Relaxed surfaces of Hf3N2 (R-3m)

Miller indices refer to the conventional cell with roughly a = 3.2 Å, c = 23.3 Å. A slab's termination, or an adsorbate's site, needn't be the most stable one. Unless it was free, the lattice is the bulk crystal's, which may come from another functional.

A (1 1 -2 15) slab (30 Hf and 20 N atoms), relaxed in r2SCAN:
50
Lattice="5.5583 0 0 -0.9264 11.1704 0 0 0 25.7341" pbc="T T F"
Hf 0.793 1.293 7.592
N 4.444 10.614 7.763
Hf 3.587 8.593 8.019
N 2.665 6.532 8.098
Hf 1.833 4.53 8.321
Hf 3.63 0.301 8.691
N 1.905 9.388 8.846
Hf 0.984 7.368 9.106
N 0.065 5.296 9.163
Hf 4.676 3.21 9.295
Hf 0.015 10.3 9.691
N 4.581 8.277 9.853
Hf 3.778 6.19 10.017
N 2.784 4.177 10.243
Hf 1.852 2.073 10.397
Hf 2.778 9.179 10.939
N 1.861 7.098 11.019
Hf 0.945 5.051 11.244
N 0.006 3.016 11.378
Hf 4.626 0.93 11.52
Hf -0.02 8.008 11.954
N 4.64 5.929 12.119
Hf 3.706 3.908 12.275
N 2.771 1.87 12.478
Hf 0.917 10.966 12.653
Hf 2.788 6.856 13.081
N 1.861 4.782 13.256
Hf 0.926 2.743 13.459
N -0.008 0.723 13.616
Hf 3.726 9.815 13.78
Hf 0.006 5.722 14.214
N 4.626 3.636 14.356
Hf 3.686 1.601 14.49
N 1.845 10.725 14.715
Hf 0.928 8.643 14.795
Hf 2.78 4.579 15.337
N 1.848 2.475 15.491
Hf 0.854 0.462 15.717
N 4.683 9.545 15.881
Hf 3.69 7.522 16.043
Hf -0.044 3.442 16.439
N 4.567 1.356 16.571
Hf 2.721 10.454 16.628
N 1.801 8.434 16.888
Hf 1.002 6.351 17.043
Hf 2.799 2.122 17.413
N 1.966 0.12 17.636
Hf 0.119 9.229 17.715
N 4.82 7.208 17.971
Hf 3.839 5.358 18.143

A (0 1 -1 14) slab (24 Hf and 16 N atoms), relaxed in r2SCAN:
40
Lattice="3.2091 0 0 0 15.1201 0 0 0 27.6101" pbc="T T F"
Hf 0 2.7 7.738
N 1.605 4.156 8.197
Hf 1.605 0.266 8.964
Hf 0 5.551 8.964
N 1.605 7.059 9.415
N 0 1.724 9.656
Hf 0 8.448 10.086
Hf 1.605 3.158 10.308
Hf 0 12.945 10.339
N 0 4.681 10.885
N 1.605 14.443 11.052
Hf 0 0.762 11.643
Hf 1.605 6.165 11.593
Hf 1.605 10.617 11.77
N 1.605 2.216 12.336
N 0 12.096 12.464
Hf 0 3.735 12.966
Hf 1.605 13.524 13.073
Hf 0 8.257 13.184
N 0 14.975 13.709
N 1.605 9.748 13.901
Hf 1.605 1.346 14.426
Hf 0 11.199 14.537
Hf 1.605 5.868 14.644
N 1.605 12.627 15.146
N 0 7.387 15.274
Hf 0 14.106 15.84
Hf 0 3.437 16.017
Hf 1.605 8.841 15.967
N 0 10.28 16.558
N 1.605 4.922 16.725
Hf 0 6.445 17.303
Hf 1.605 11.778 17.271
Hf 1.605 1.155 17.525
N 1.605 7.878 17.954
N 0 2.544 18.195
Hf 1.605 4.052 18.647
Hf 0 9.336 18.646
N 0 5.447 19.413
Hf 1.605 6.903 19.872

A (0 1 -1 17) slab (27 Hf and 18 N atoms), relaxed in r2SCAN:
45
Lattice="3.2091 0 0 1.6045 17.5622 0 0 0 27.9195" pbc="T T F"
Hf 3.209 2.306 7.749
N 1.605 3.724 8.327
Hf 3.209 17.36 8.768
Hf 3.209 5.05 9.195
N 3.209 1.192 9.588
N 1.605 6.522 9.772
Hf 1.605 14.844 9.987
Hf 1.605 2.561 10.35
Hf 3.209 7.85 10.549
N 3.209 16.237 10.787
N 3.209 4.031 11.041
Hf 3.209 12.315 11.163
Hf 3.209 0.062 11.495
Hf 1.605 5.454 11.868
N 1.605 13.764 11.994
N 1.605 1.457 12.296
Hf 1.605 9.889 12.406
Hf 3.209 15.136 12.721
Hf 3.209 2.913 13.039
N 3.209 11.308 13.215
N 1.605 16.54 13.477
Hf 3.209 7.41 13.612
Hf 1.605 12.695 13.96
Hf 1.605 0.418 14.308
N 1.605 8.85 14.442
N 3.209 14.082 14.704
Hf 1.605 4.915 14.88
Hf 3.209 10.254 15.199
Hf 1.605 15.501 15.513
N 3.209 6.37 15.624
N 1.605 11.626 15.926
Hf 3.209 2.373 16.051
Hf 1.605 7.766 16.424
Hf 3.209 13.074 16.757
N 1.605 3.797 16.878
N 3.209 9.153 17.133
Hf 3.209 17.54 17.371
Hf 3.209 5.266 17.569
Hf 1.605 10.545 17.932
N 3.209 1.305 18.147
N 1.605 6.636 18.332
Hf 1.605 2.778 18.725
Hf 3.209 8.03 19.151
N 3.209 4.104 19.592
Hf 1.605 5.522 20.171

A (0 1 -1 20) slab (30 Hf and 20 N atoms), relaxed in r2SCAN:
50
Lattice="3.2091 0 0 0 20.092 0 0 0 28.0959" pbc="T T F"
Hf 0 1.986 7.752
N 1.605 3.369 8.413
Hf 1.605 19.52 8.627
Hf 0 4.642 9.356
N 0 0.775 9.529
Hf 0 16.958 9.688
N 1.605 6.077 10.017
Hf 1.605 2.094 10.367
N 1.605 18.288 10.583
Hf 1.605 14.388 10.758
Hf 0 7.359 10.873
N 0 3.519 11.142
Hf 0 19.628 11.367
N 0 15.745 11.637
Hf 0 11.802 11.77
Hf 1.605 4.891 12.048
N 1.605 0.877 12.247
Hf 1.605 17.069 12.45
N 1.605 13.201 12.693
Hf 1.605 9.286 12.839
Hf 0 2.286 13.072
N 0 18.427 13.283
Hf 0 14.536 13.524
N 0 10.669 13.734
Hf 0 6.744 13.901
Hf 1.605 19.806 14.195
N 1.605 15.881 14.362
Hf 1.605 12.013 14.572
N 1.605 8.122 14.813
Hf 1.605 4.171 15.024
Hf 0 17.264 15.257
N 0 13.348 15.403
Hf 0 9.481 15.646
N 0 5.581 15.849
Hf 0 1.567 16.048
Hf 1.605 14.747 16.325
N 1.605 10.804 16.459
Hf 1.605 6.922 16.729
N 1.605 2.939 16.954
Hf 1.605 19.191 17.223
Hf 0 12.162 17.338
N 0 8.261 17.513
Hf 0 4.364 17.729
N 0 0.381 18.079
Hf 1.605 9.591 18.408
N 1.605 5.683 18.567
Hf 1.605 1.815 18.74
Hf 0 7.03 19.469
N 0 3.089 19.683
Hf 1.605 4.471 20.344
